Relaxed structures: P21/c Pd7Se2(10-1) on P-6m2 WC(10-10)

2 cells of Pd7Se2(10-1) on 13 of WC(10-10), with [101] along [2-429]; the film is strained by −2.1% and −4.4% in the plane and +4.8% along its normal. The learned potential PET-MAD placed the film on the substrate, for up to three pairs of terminations. DFT then relaxed up to 6 Å on each side of the interface, with the rest of the substrate held and the rest of the film rigid, and the same atoms of each slab alone.

The interface (65 C, 70 Pd, 20 Se and 65 W atoms), relaxed in r2SCAN+rVV10:
220
Lattice="-8.4986 -5.8098 0 5.6658 -8.7147 0 0 0 38.4" pbc="T T F"
W -2.835 -11.62 7.044
W -0.002 -11.62 7.044
W -5.668 -8.715 7.044
W -2.835 -8.715 7.044
W -0.002 -8.715 7.044
W 2.83 -8.715 7.044
W -5.668 -5.81 7.044
W -2.835 -5.81 7.044
W -0.002 -5.81 7.044
W 2.83 -5.81 7.044
W -2.835 -2.905 7.044
W -0.002 -2.905 7.044
W -0.002 0 7.044
C -1.42 -13.072 7.77
C -4.253 -10.168 7.77
C -1.42 -10.168 7.77
C 1.413 -10.168 7.77
C -7.086 -7.263 7.77
C -4.253 -7.263 7.77
C -1.42 -7.263 7.77
C 1.413 -7.263 7.77
C 4.246 -7.263 7.77
C -4.253 -4.358 7.77
C -1.42 -4.358 7.77
C 1.413 -4.358 7.77
C -1.42 -1.453 7.77
W -2.834 -13.072 9.475
W -2.834 -10.167 9.475
W -0.001 -10.167 9.475
W 2.831 -10.167 9.475
W -5.667 -7.262 9.475
W -2.834 -7.262 9.475
W -0.001 -7.262 9.475
W 2.831 -7.262 9.475
W -5.667 -4.357 9.475
W -2.834 -4.357 9.475
W -0.001 -4.357 9.475
W 2.831 -4.357 9.475
W -0.001 -1.452 9.475
C -4.254 -11.62 10.331
C -1.421 -11.62 10.331
C 1.411 -11.62 10.331
C -4.254 -8.715 10.331
C -1.421 -8.715 10.331
C 1.411 -8.715 10.331
C 4.244 -8.715 10.331
C -7.087 -5.81 10.331
C -4.254 -5.81 10.331
C -1.421 -5.81 10.331
C 1.411 -5.81 10.331
C -1.421 -2.905 10.331
C 1.411 -2.905 10.331
W -2.833 -11.62 12.005
W 0 -11.62 12.005
W -5.666 -8.715 12.005
W -2.833 -8.715 12.005
W 0 -8.715 12.005
W 2.833 -8.715 12.005
W -5.666 -5.81 12.005
W -2.833 -5.81 12.005
W 0 -5.81 12.005
W 2.833 -5.81 12.005
W -2.833 -2.905 12.005
W 0 -2.905 12.005
W 0 0 12.005
C -1.416 -13.072 12.844
C -4.249 -10.167 12.844
C -1.416 -10.167 12.844
C 1.416 -10.167 12.844
C -7.082 -7.262 12.844
C -4.249 -7.262 12.844
C -1.416 -7.262 12.844
C 1.416 -7.262 12.844
C 4.249 -7.262 12.844
C -4.249 -4.357 12.844
C -1.416 -4.357 12.844
C 1.416 -4.357 12.844
C -1.416 -1.452 12.844
W -2.83 -13.075 14.52
W -2.834 -10.167 14.513
W 0.003 -10.168 14.509
W 2.838 -10.167 14.522
W -5.669 -7.264 14.534
W -2.837 -7.269 14.523
W -0.002 -7.266 14.514
W 2.833 -7.265 14.514
W -5.664 -4.361 14.516
W -2.831 -4.361 14.518
W -0.002 -4.357 14.525
W 2.828 -4.354 14.519
W 0.003 -1.456 14.538
C -4.257 -11.622 15.326
C -1.406 -11.619 15.321
C 1.425 -8.718 15.348
C 1.408 -5.812 15.338
C -4.237 -2.911 15.337
C -4.262 -8.723 15.365
C -1.422 -8.721 15.35
C 4.254 -8.714 15.375
C -7.077 -5.808 15.384
C -4.255 -5.815 15.363
C -1.417 -5.818 15.351
C -1.409 -2.91 15.37
C 1.411 -2.908 15.384
W -2.83 -11.618 16.993
W 0.004 -11.626 16.995
W -2.836 -8.736 17.04
W -0.001 -8.728 17.018
W -2.833 -5.82 17.03
W -0.015 -5.837 17.02
W 2.845 -5.822 16.992
W -2.842 -2.923 17.035
W -2.828 -14.513 17.075
W -5.653 -8.725 17.077
W 2.822 -8.72 17.052
W -5.672 -5.818 17.073
W -0.013 -2.909 17.079
C -1.397 -13.008 17.742
C -1.403 -10.182 17.728
C 1.402 -10.16 17.694
C -4.23 -7.274 17.676
C -1.426 -7.296 17.728
C 1.402 -7.257 17.697
C 4.24 -7.223 17.684
C -4.234 -4.362 17.744
C 1.419 -4.393 17.746
C -1.448 -1.472 17.695
C -4.27 -10.209 17.812
C -7.065 -7.28 17.76
C -1.405 -4.388 17.753
Pd -4.134 -11.925 19.439
Pd -1.269 -11.518 19.393
Pd -1.529 -8.391 19.506
Pd 0.883 -7.057 19.636
Pd -3.799 -6.883 19.593
Pd -1.517 -5.242 19.608
Pd -1.987 -1.96 19.596
Pd 1.055 -9.89 19.651
Se 1.46 -4.65 19.658
Pd -3.941 -3.904 19.685
Se 5.261 -8.672 19.766
Pd -6.655 -7.188 19.781
Pd -4.812 -9.318 19.906
Pd 3.058 -8.137 20.701
Pd -0.047 -3.278 20.725
Se -2.611 -10.086 21.06
Se -5.116 -5.539 21.147
Pd -1.669 -13.406 21.188
Pd 2.574 -5.566 21.615
Se -1.633 -6.329 21.972
Pd -0.526 -1.017 21.973
Se 1.112 -10.668 22.08
Pd 0.608 -7.56 22.324
Pd -6.403 -8.698 22.39
Pd -2.322 -3.139 22.41
Pd -4.155 -7.216 22.57
Pd -3.739 -12.903 22.821
Pd -1.323 -11.355 22.768
Pd -1.81 -8.551 23.035
Pd 0.097 -4.872 22.988
Pd -3.985 -10.185 23.153
Pd 2.801 -9.205 23.162
Pd -4.73 -4.243 23.151
Pd -6.814 -6.146 23.433
Se 2.511 -6.803 23.705
Se -0.051 -2.563 23.728
Pd -2.443 -5.389 24.158
Pd 0.367 -9.689 24.258
Se -1.998 -12.991 24.719
Se -4.822 -8.589 24.73
Pd 4.884 -9.237 25.148
Pd 2.051 -4.88 25.148
Pd -2.084 -10.525 25.292
Pd -0.161 -6.546 25.316
Pd -4.917 -6.168 25.292
Pd -2.994 -2.188 25.316
Pd 0.171 -12.149 25.622
Pd -2.661 -7.792 25.622
Pd -4.131 -12.388 25.708
Pd -6.964 -8.03 25.708
Pd 2.057 -8.075 25.811
Pd -0.776 -3.718 25.811
Se -0.596 -8.893 26.332
Se -3.429 -4.536 26.332
Pd -4.167 -9.786 26.823
Pd -7 -5.428 26.823
Se 3.373 -9.49 27.277
Se 0.54 -5.132 27.277
Pd 0.879 -10.288 27.69
Pd -1.954 -5.93 27.69
Pd -1.576 -11.5 27.84
Pd -4.409 -7.142 27.84
Pd 2.699 -6.11 27.845
Pd -0.134 -1.752 27.845
Pd 4.926 -7.712 28.138
Pd 0.361 -7.485 28.101
Pd 2.093 -3.355 28.138
Pd -2.472 -3.127 28.101
Pd -2.07 -8.62 28.608
Pd -4.903 -4.263 28.608
Se -3.732 -11.102 28.879
Se -6.565 -6.745 28.879
Pd 2.551 -8.511 29.346
Pd -0.282 -4.153 29.346
Pd -1.629 -13.506 30.12
Pd -4.462 -9.148 30.12
Pd 0.182 -9.372 30.351
Pd 1.991 -5.179 30.4
Pd -2.651 -5.015 30.351
Pd -0.842 -0.822 30.4
Pd -0.411 -6.655 30.53
Pd -3.243 -2.297 30.53
Pd -2.097 -10.77 30.626
Pd -4.93 -6.412 30.626
Se 0.146 -11.857 30.768
Se -2.687 -7.499 30.768
Pd 4.249 -6.795 30.755
Pd 1.416 -2.438 30.755
Se 1.753 -7.414 31.349
Se -1.08 -3.057 31.349

The strained slab of P21/c Pd7Se2(10-1) alone (70 Pd and 20 Se atoms), relaxed in r2SCAN+rVV10:
90
Lattice="-8.4986 -5.8098 0 5.6658 -8.7147 0 0 0 25.6" pbc="T T F"
Pd -1.628 -11.264 6.637
Pd -4.464 -6.898 6.643
Se 4.316 -8.704 7.1
Se 1.484 -4.346 7.1
Pd -4.156 -12.088 7.765
Pd -6.989 -7.73 7.766
Pd -0.029 -6.469 7.82
Pd -2.861 -2.113 7.819
Pd -2.346 -7.913 7.886
Pd -5.177 -3.558 7.886
Pd -1.967 -13.684 7.954
Pd -4.798 -9.324 7.956
Pd 2.263 -8.077 8.207
Pd -0.569 -3.72 8.207
Pd -0.09 -9.422 8.342
Pd -2.92 -5.065 8.342
Se -2.631 -10.255 8.46
Se -5.468 -5.897 8.47
Pd 2.188 -5.51 9.173
Pd -0.645 -1.153 9.173
Se 1.273 -10.841 9.754
Se -1.559 -6.485 9.756
Pd -1.336 -11.565 10.14
Pd -4.167 -7.21 10.142
Pd -3.546 -13.15 10.255
Pd -6.38 -8.793 10.257
Pd 0.595 -7.527 10.401
Pd -2.239 -3.169 10.4
Pd 2.864 -9.147 10.694
Pd -1.876 -8.736 10.686
Pd 0.031 -4.79 10.694
Pd -4.711 -4.378 10.686
Pd -4.032 -10.442 10.768
Pd -6.866 -6.086 10.771
Se 2.792 -6.72 11.232
Se -0.042 -2.363 11.232
Pd 0.382 -9.841 11.822
Pd -2.451 -5.483 11.822
Se -1.964 -13.006 12.263
Se -4.797 -8.65 12.264
Pd 2.047 -4.93 12.719
Pd -0.786 -0.573 12.719
Pd -2.089 -10.575 12.863
Pd -0.165 -6.596 12.887
Pd -4.922 -6.218 12.863
Pd -2.998 -2.239 12.887
Pd 0.167 -12.2 13.193
Pd -2.666 -7.842 13.193
Pd -4.136 -12.438 13.279
Pd -6.969 -8.081 13.279
Pd 2.053 -8.126 13.382
Pd -0.78 -3.768 13.382
Se -0.6 -8.944 13.903
Se -3.433 -4.586 13.903
Pd -4.171 -9.836 14.394
Pd -7.004 -5.479 14.394
Se 3.369 -9.54 14.848
Se 0.536 -5.183 14.848
Pd 0.874 -10.338 15.261
Pd -1.958 -5.981 15.261
Pd -1.58 -11.55 15.411
Pd -4.413 -7.193 15.411
Pd 2.695 -6.16 15.416
Pd -0.138 -1.802 15.416
Pd 4.921 -7.762 15.709
Pd 0.357 -7.535 15.672
Pd 2.089 -3.405 15.709
Pd -2.476 -3.178 15.672
Pd -2.074 -8.671 16.179
Pd -4.907 -4.313 16.179
Se -3.736 -11.152 16.45
Se -6.569 -6.795 16.45
Pd 2.547 -8.561 16.916
Pd -0.286 -4.204 16.916
Pd -1.634 -13.556 17.691
Pd -4.467 -9.199 17.691
Pd 0.178 -9.423 17.922
Pd -2.655 -5.065 17.922
Pd 1.986 -5.229 17.971
Pd -0.846 -0.872 17.971
Pd -0.415 -6.705 18.101
Pd -3.248 -2.348 18.101
Pd -2.101 -10.82 18.197
Pd -4.934 -6.463 18.197
Se 0.142 -11.907 18.339
Se -2.691 -7.55 18.339
Pd 4.245 -6.846 18.326
Pd 1.412 -2.488 18.326
Se 1.749 -7.465 18.92
Se -1.084 -3.107 18.92

The interface (65 C, 70 Pd, 20 Se and 65 W atoms), relaxed in r2SCAN+rVV10:
220
Lattice="-8.4986 -5.8098 0 5.6658 -8.7147 0 0 0 38.4" pbc="T T F"
W -2.835 -11.62 6.941
W -0.002 -11.62 6.941
W -5.668 -8.715 6.941
W -2.835 -8.715 6.941
W -0.002 -8.715 6.941
W 2.83 -8.715 6.941
W -5.668 -5.81 6.941
W -2.835 -5.81 6.941
W -0.002 -5.81 6.941
W 2.83 -5.81 6.941
W -2.835 -2.905 6.941
W -0.002 -2.905 6.941
W -0.002 0 6.941
C -1.42 -13.072 7.667
C -4.253 -10.168 7.667
C -1.42 -10.168 7.667
C 1.413 -10.168 7.667
C -7.086 -7.263 7.667
C -4.253 -7.263 7.667
C -1.42 -7.263 7.667
C 1.413 -7.263 7.667
C 4.246 -7.263 7.667
C -4.253 -4.358 7.667
C -1.42 -4.358 7.667
C 1.413 -4.358 7.667
C -1.42 -1.453 7.667
W -2.834 -13.072 9.372
W -2.834 -10.167 9.372
W -0.001 -10.167 9.372
W 2.831 -10.167 9.372
W -5.667 -7.262 9.372
W -2.834 -7.262 9.372
W -0.001 -7.262 9.372
W 2.831 -7.262 9.372
W -5.667 -4.357 9.372
W -2.834 -4.357 9.372
W -0.001 -4.357 9.372
W 2.831 -4.357 9.372
W -0.001 -1.452 9.372
C -4.254 -11.62 10.228
C -1.421 -11.62 10.228
C 1.411 -11.62 10.228
C -4.254 -8.715 10.228
C -1.421 -8.715 10.228
C 1.411 -8.715 10.228
C 4.244 -8.715 10.228
C -7.087 -5.81 10.228
C -4.254 -5.81 10.228
C -1.421 -5.81 10.228
C 1.411 -5.81 10.228
C -1.421 -2.905 10.228
C 1.411 -2.905 10.228
W -2.833 -11.62 11.902
W 0 -11.62 11.902
W -5.666 -8.715 11.902
W -2.833 -8.715 11.902
W 0 -8.715 11.902
W 2.833 -8.715 11.902
W -5.666 -5.81 11.902
W -2.833 -5.81 11.902
W 0 -5.81 11.902
W 2.833 -5.81 11.902
W -2.833 -2.905 11.902
W 0 -2.905 11.902
W 0 0 11.902
C -1.416 -13.072 12.74
C -4.249 -10.167 12.74
C -1.416 -10.167 12.74
C 1.416 -10.167 12.74
C -7.082 -7.262 12.74
C -4.249 -7.262 12.74
C -1.416 -7.262 12.74
C 1.416 -7.262 12.74
C 4.249 -7.262 12.74
C -4.249 -4.357 12.74
C -1.416 -4.357 12.74
C 1.416 -4.357 12.74
C -1.416 -1.452 12.74
W -2.835 -13.072 14.413
W -5.667 -10.16 14.414
W -2.833 -10.162 14.416
W 0.001 -10.165 14.421
W 2.831 -10.17 14.422
W -5.667 -7.254 14.415
W -2.832 -7.261 14.418
W 0.001 -7.263 14.417
W 2.833 -7.261 14.413
W -5.668 -4.353 14.419
W -2.833 -4.356 14.422
W -0.001 -4.355 14.415
W -0.003 -1.45 14.416
C -4.249 -11.614 15.241
C -1.419 -11.617 15.247
C 4.25 -8.715 15.246
C -7.094 -5.802 15.247
C -4.252 -5.805 15.25
C -1.409 -5.808 15.247
C 1.417 -5.808 15.245
C 1.415 -2.896 15.243
C -4.247 -8.706 15.258
C -1.416 -8.712 15.255
C 1.415 -8.713 15.256
C -4.249 -2.907 15.268
C -1.42 -2.905 15.258
W -2.85 -11.6 16.908
W 0.01 -11.617 16.942
W -5.678 -8.71 16.926
W -2.829 -8.707 16.949
W 0.002 -8.713 16.944
W 2.831 -8.708 16.924
W 5.649 -8.718 16.936
W -5.672 -5.806 16.918
W -2.829 -5.808 16.925
W -0.001 -5.809 16.933
W 2.832 -5.808 16.925
W -0.002 -2.901 16.929
W -2.833 -2.915 16.964
C 1.425 -4.339 17.533
C -4.255 -10.171 17.611
C -1.411 -10.167 17.587
C 1.431 -10.167 17.589
C -7.096 -7.254 17.63
C -1.428 -7.263 17.616
C 4.256 -7.256 17.6
C -4.26 -7.223 17.601
C -1.391 -4.379 17.637
C -1.426 -1.462 17.622
C -1.447 -13.045 17.677
C 1.436 -7.246 17.667
C -4.276 -4.377 17.715
Pd -4.363 -6.076 19.32
Pd 1.68 -9.359 19.44
Pd 1.584 -3.768 19.438
Pd -4.346 -10.802 19.523
Pd 4.223 -7.845 19.527
Pd -0.863 -4.972 19.511
Se -1.791 -12.768 19.586
Pd -1.195 -10.225 19.597
Pd -1.967 -7.495 19.563
Pd -7.351 -6.842 19.597
Pd 1.663 -6.565 19.586
Pd -4.543 -3.268 19.565
Pd -1.503 -2.002 19.567
Se -4.904 -8.218 20.397
Se 0.097 -8.148 20.906
Se -2.639 -4.021 20.949
Pd -5.985 -4.941 21.277
Pd -3.023 -9.308 21.434
Se 4.257 -8.85 21.804
Se 1.355 -4.546 21.821
Pd -3.418 -6.54 21.901
Pd -0.513 -11.025 22.195
Pd 1.771 -9.57 22.201
Pd -4.862 -11.303 22.334
Pd -7.697 -6.945 22.406
Pd -1.025 -5.294 22.366
Pd -1.672 -2.445 22.598
Pd 1.232 -6.815 22.701
Pd -2.573 -12.988 22.751
Pd -5.397 -8.595 22.813
Pd -3.946 -4.067 23.035
Pd -1.037 -8.435 23.065
Se -2.68 -10.679 23.387
Se -5.515 -6.203 23.359
Pd 3.46 -7.812 23.884
Pd 0.615 -3.443 23.889
Se 1.079 -10.91 24.411
Se -1.776 -6.581 24.438
Pd -3.377 -8.736 24.825
Pd -6.23 -4.365 24.84
Pd 0.98 -8.535 24.976
Pd 2.903 -4.555 24.999
Pd -1.853 -4.177 24.976
Pd 0.07 -0.198 24.999
Pd 3.235 -10.159 25.306
Pd 0.402 -5.802 25.306
Pd -1.068 -10.397 25.392
Pd -3.9 -6.04 25.392
Pd -3.377 -11.895 25.495
Pd -6.21 -7.537 25.495
Se 2.51 -6.823 25.919
Se -0.323 -2.466 25.919
Pd -1.163 -7.838 26.457
Pd -3.996 -3.48 26.457
Se -2.072 -13.275 27.004
Se -4.905 -8.918 27.004
Pd 3.89 -8.242 27.379
Pd 1.058 -3.884 27.379
Pd -2.763 -9.925 27.548
Pd 1.497 -9.622 27.517
Pd -5.596 -5.568 27.548
Pd -1.336 -5.265 27.517
Pd 3.314 -5.442 27.842
Pd 0.482 -1.085 27.842
Pd -0.531 -11.526 27.852
Pd -3.364 -7.169 27.852
Pd 1.029 -6.94 28.104
Pd -1.804 -2.583 28.104
Se -0.67 -9.097 28.557
Se -3.503 -4.739 28.557
Pd -2.958 -12.255 29.051
Pd -5.791 -7.897 29.051
Se 3.145 -9.443 29.575
Se 0.312 -5.086 29.575
Pd 1.417 -11.564 29.858
Pd -1.415 -7.207 29.858
Pd -3.494 -8.939 30.102
Pd -6.327 -4.582 30.102
Pd 3.133 -7.123 30.248
Pd 0.3 -2.765 30.248
Pd 5.409 -8.826 30.332
Pd 2.576 -4.468 30.332
Pd 0.941 -8.881 30.428
Pd -1.892 -4.523 30.428
Pd -1.23 -10.565 30.451
Pd -4.063 -6.208 30.451
Se -3.728 -11.141 31.096
Se -6.561 -6.784 31.096
Pd 0.759 -6.387 31.464
Pd -2.074 -2.03 31.464

The strained slab of P21/c Pd7Se2(10-1) alone (70 Pd and 20 Se atoms), relaxed in r2SCAN+rVV10:
90
Lattice="-8.4986 -5.8098 0 5.6658 -8.7147 0 0 0 25.6" pbc="T T F"
Se -1.035 -12.445 6.73
Se -3.866 -8.087 6.73
Se 0.693 -8.247 7.162
Se -2.14 -3.888 7.161
Pd -5.455 -10.205 7.335
Pd -8.288 -5.848 7.334
Pd 3.377 -10.117 7.387
Pd 0.545 -5.761 7.387
Pd -0.92 -10.08 7.46
Pd -3.752 -5.722 7.46
Pd -3.155 -11.831 7.729
Pd -5.987 -7.474 7.728
Pd -1.573 -7.413 7.783
Pd -4.406 -3.055 7.783
Pd 2.856 -7.252 7.922
Pd 0.024 -2.894 7.921
Pd -3.263 -9.326 8.752
Pd -6.096 -4.969 8.752
Se 4.287 -8.772 9.174
Se 1.454 -4.415 9.174
Pd 1.416 -9.336 9.337
Pd -1.416 -4.978 9.335
Pd -4.92 -11.28 9.944
Pd -0.544 -11.163 9.905
Pd -7.753 -6.923 9.944
Pd -3.377 -6.805 9.905
Pd 1.003 -6.614 10.137
Pd -1.829 -2.256 10.137
Pd -2.648 -12.916 10.195
Pd -5.481 -8.559 10.195
Pd -1.06 -8.444 10.371
Pd -3.892 -4.086 10.37
Se -2.723 -10.495 10.824
Se -5.555 -6.137 10.824
Pd 3.338 -7.822 11.226
Pd 0.506 -3.464 11.226
Se 1.12 -10.841 11.701
Se -1.713 -6.484 11.702
Pd -3.438 -8.649 12.264
Pd -6.27 -4.292 12.264
Pd 0.944 -8.472 12.37
Pd 2.867 -4.493 12.393
Pd -1.889 -4.114 12.37
Pd 0.035 -0.135 12.393
Pd 3.2 -10.096 12.7
Pd 0.367 -5.739 12.7
Pd -1.103 -10.334 12.786
Pd -3.936 -5.977 12.786
Pd -3.413 -11.832 12.889
Pd -6.246 -7.475 12.889
Se 2.474 -6.761 13.313
Se -0.359 -2.403 13.313
Pd -1.199 -7.775 13.851
Pd -4.032 -3.417 13.851
Se -2.108 -13.212 14.398
Se -4.941 -8.855 14.398
Pd 3.855 -8.179 14.773
Pd 1.022 -3.821 14.773
Pd -2.799 -9.862 14.943
Pd 1.461 -9.559 14.912
Pd -5.632 -5.505 14.943
Pd -1.371 -5.202 14.912
Pd -0.567 -11.463 15.247
Pd -3.4 -7.106 15.247
Pd 3.279 -5.38 15.236
Pd 0.446 -1.022 15.236
Pd 0.993 -6.877 15.498
Pd -1.839 -2.52 15.498
Se -0.706 -9.034 15.952
Se -3.539 -4.677 15.952
Pd -2.994 -12.192 16.445
Pd -5.827 -7.834 16.445
Se 3.11 -9.38 16.969
Se 0.277 -5.023 16.969
Pd 1.382 -11.502 17.253
Pd -1.451 -7.144 17.253
Pd -3.53 -8.877 17.497
Pd -6.362 -4.519 17.497
Pd 3.097 -7.06 17.642
Pd 0.264 -2.703 17.642
Pd 5.374 -8.763 17.726
Pd 2.541 -4.406 17.726
Pd -1.266 -10.502 17.845
Pd 0.906 -8.818 17.823
Pd -4.099 -6.145 17.845
Pd -1.927 -4.461 17.823
Se -3.764 -11.078 18.49
Se -6.597 -6.721 18.49
Pd 0.724 -6.325 18.858
Pd -2.109 -1.967 18.858

The interface (65 C, 70 Pd, 20 Se and 65 W atoms), relaxed in r2SCAN+rVV10:
220
Lattice="-8.4986 -5.8098 0 5.6658 -8.7147 0 0 0 38.4" pbc="T T F"
W -2.835 -11.62 7.119
W -0.002 -11.62 7.119
W -5.668 -8.715 7.119
W -2.835 -8.715 7.119
W -0.002 -8.715 7.119
W 2.83 -8.715 7.119
W -5.668 -5.81 7.119
W -2.835 -5.81 7.119
W -0.002 -5.81 7.119
W 2.83 -5.81 7.119
W -2.835 -2.905 7.119
W -0.002 -2.905 7.119
W -0.002 0 7.119
C -1.42 -13.072 7.845
C -4.253 -10.168 7.845
C -1.42 -10.168 7.845
C 1.413 -10.168 7.845
C -7.086 -7.263 7.845
C -4.253 -7.263 7.845
C -1.42 -7.263 7.845
C 1.413 -7.263 7.845
C 4.246 -7.263 7.845
C -4.253 -4.358 7.845
C -1.42 -4.358 7.845
C 1.413 -4.358 7.845
C -1.42 -1.453 7.845
W -2.834 -13.072 9.55
W -2.834 -10.167 9.55
W -0.001 -10.167 9.55
W 2.831 -10.167 9.55
W -5.667 -7.262 9.55
W -2.834 -7.262 9.55
W -0.001 -7.262 9.55
W 2.831 -7.262 9.55
W -5.667 -4.357 9.55
W -2.834 -4.357 9.55
W -0.001 -4.357 9.55
W 2.831 -4.357 9.55
W -0.001 -1.452 9.55
C -4.254 -11.62 10.406
C -1.421 -11.62 10.406
C 1.411 -11.62 10.406
C -4.254 -8.715 10.406
C -1.421 -8.715 10.406
C 1.411 -8.715 10.406
C 4.244 -8.715 10.406
C -7.087 -5.81 10.406
C -4.254 -5.81 10.406
C -1.421 -5.81 10.406
C 1.411 -5.81 10.406
C -1.421 -2.905 10.406
C 1.411 -2.905 10.406
W -2.833 -11.62 12.08
W 0 -11.62 12.08
W -5.666 -8.715 12.08
W -2.833 -8.715 12.08
W 0 -8.715 12.08
W 2.833 -8.715 12.08
W -5.666 -5.81 12.08
W -2.833 -5.81 12.08
W 0 -5.81 12.08
W 2.833 -5.81 12.08
W -2.833 -2.905 12.08
W 0 -2.905 12.08
W 0 0 12.08
C -1.416 -13.072 12.919
C -4.249 -10.167 12.919
C -1.416 -10.167 12.919
C 1.416 -10.167 12.919
C -7.082 -7.262 12.919
C -4.249 -7.262 12.919
C -1.416 -7.262 12.919
C 1.416 -7.262 12.919
C 4.249 -7.262 12.919
C -4.249 -4.357 12.919
C -1.416 -4.357 12.919
C 1.416 -4.357 12.919
C -1.416 -1.452 12.919
W -2.841 -13.071 14.599
W -5.666 -10.164 14.605
W -2.839 -10.165 14.603
W -0.004 -10.168 14.602
W 2.826 -10.166 14.604
W -5.668 -7.263 14.593
W -2.836 -7.264 14.588
W 0.001 -7.268 14.586
W 2.83 -7.265 14.611
W -5.671 -4.355 14.59
W -2.836 -4.357 14.585
W 0 -4.356 14.58
W -0.007 -1.444 14.585
C -1.428 -11.623 15.441
C -4.258 -8.71 15.449
C -1.423 -8.713 15.428
C 4.23 -8.719 15.45
C -7.099 -5.805 15.406
C -4.247 -5.808 15.399
C -1.413 -5.815 15.398
C 1.424 -5.809 15.438
C -4.256 -2.912 15.437
C -1.425 -2.903 15.416
C 1.418 -2.902 15.426
C -4.261 -11.623 15.453
C 1.42 -8.71 15.453
W -2.824 -11.618 17.123
W -0.002 -11.641 17.131
W -2.844 -8.706 17.128
W -0.02 -8.717 17.104
W -5.677 -5.811 17.066
W -2.847 -5.813 17.083
W -0.023 -5.806 17.061
W 2.821 -5.794 17.143
W -2.854 -2.924 17.107
W 0.006 -2.913 17.058
W 0.008 -0.016 17.098
W -5.673 -8.709 17.155
W 2.811 -8.724 17.155
C -1.41 -10.153 17.717
C -1.389 -4.364 17.72
C -1.434 -13.094 17.84
C -4.248 -10.178 17.807
C 1.403 -10.161 17.799
C -1.426 -7.263 17.797
C -7.103 -7.24 17.762
C -4.263 -7.204 17.817
C -4.252 -4.409 17.821
C 1.362 -4.347 17.768
C 4.252 -7.285 17.879
C 1.403 -7.232 17.93
C -1.44 -1.492 17.857
Pd -0.154 -4.357 19.424
Pd -4.257 -5.847 19.487
Pd -1.27 -9.497 19.589
Pd -7.136 -6.246 19.556
Pd 1.176 -10.882 19.686
Se -1.781 -2.198 19.691
Pd -1.487 -12.234 19.82
Pd -3.902 -10.383 19.782
Se 4.618 -7.233 19.815
Pd -1.578 -6.758 19.753
Se 1.015 -6.748 19.815
Se -6.072 -8.525 20.257
Pd 3.202 -8.957 20.899
Pd -3.748 -7.92 21.091
Pd 2.933 -6.296 21.238
Pd -2.494 -4.508 21.203
Se -5.034 -4.105 21.312
Pd 0.145 -2.323 21.257
Pd 0.527 -8.45 21.486
Pd -2.756 -14.085 21.895
Se -1.861 -9.079 21.949
Pd -5.997 -6.785 22.113
Pd -2.928 -11.316 22.295
Pd -5.485 -9.685 22.326
Se -0.717 -5.006 22.754
Se 2.131 -9.62 23.011
Pd -3.586 -6.024 23.233
Pd -0.377 -10.333 23.368
Pd 1.392 -6.026 23.434
Pd -6.307 -4.454 23.489
Pd -3.829 -3.239 23.514
Pd -1.286 -1.642 23.534
Pd -1.152 -7.277 23.628
Pd 3.69 -7.668 23.655
Pd 0.855 -3.288 23.763
Pd -3.338 -9.035 23.956
Se -7.542 -6.613 24.103
Se -4.854 -11.135 24.23
Pd 1.13 -8.393 24.822
Pd -1.681 -4.125 24.785
Se -1.261 -11.58 25.302
Se -4.094 -7.223 25.302
Pd -2.901 -13.703 25.752
Pd -5.734 -9.346 25.752
Pd 3.385 -9.559 25.92
Pd -1.371 -9.181 25.896
Pd 0.552 -5.202 25.92
Pd -4.204 -4.824 25.896
Pd 0.885 -10.806 26.226
Pd -1.948 -6.448 26.226
Pd -3.418 -11.044 26.312
Pd -6.251 -6.686 26.312
Pd 2.807 -6.75 26.367
Pd -0.026 -2.393 26.367
Se 0.126 -7.529 26.88
Se -2.707 -3.171 26.88
Pd -0.632 -12.781 27.431
Pd -3.465 -8.424 27.431
Se 3.985 -8.102 28.031
Se 1.152 -3.745 28.031
Pd 1.599 -8.953 28.214
Pd -1.234 -4.596 28.214
Pd -5.127 -10.558 28.367
Pd -7.96 -6.201 28.367
Pd -0.901 -10.136 28.451
Pd -3.734 -5.779 28.451
Pd -2.915 -12.183 28.73
Pd -5.748 -7.826 28.73
Pd 1.091 -6.162 28.657
Pd -1.742 -1.804 28.657
Pd 1.437 -11.598 29.2
Pd -1.396 -7.24 29.2
Se -3.081 -9.762 29.489
Se -5.913 -5.405 29.489
Pd 3.183 -7.054 30.114
Pd 0.35 -2.697 30.114
Pd -0.941 -12.162 30.722
Pd 0.832 -8.107 30.704
Pd -3.774 -7.805 30.722
Pd -2.001 -3.75 30.704
Pd -3.004 -14.15 30.865
Pd -5.837 -9.792 30.865
Pd 3.167 -9.72 31.018
Pd 0.334 -5.363 31.018
Pd -1.417 -9.436 31.233
Pd -4.25 -5.079 31.233
Pd -3.546 -11.268 31.307
Pd -6.379 -6.911 31.307
Se 0.875 -10.496 31.354
Se -1.958 -6.139 31.354
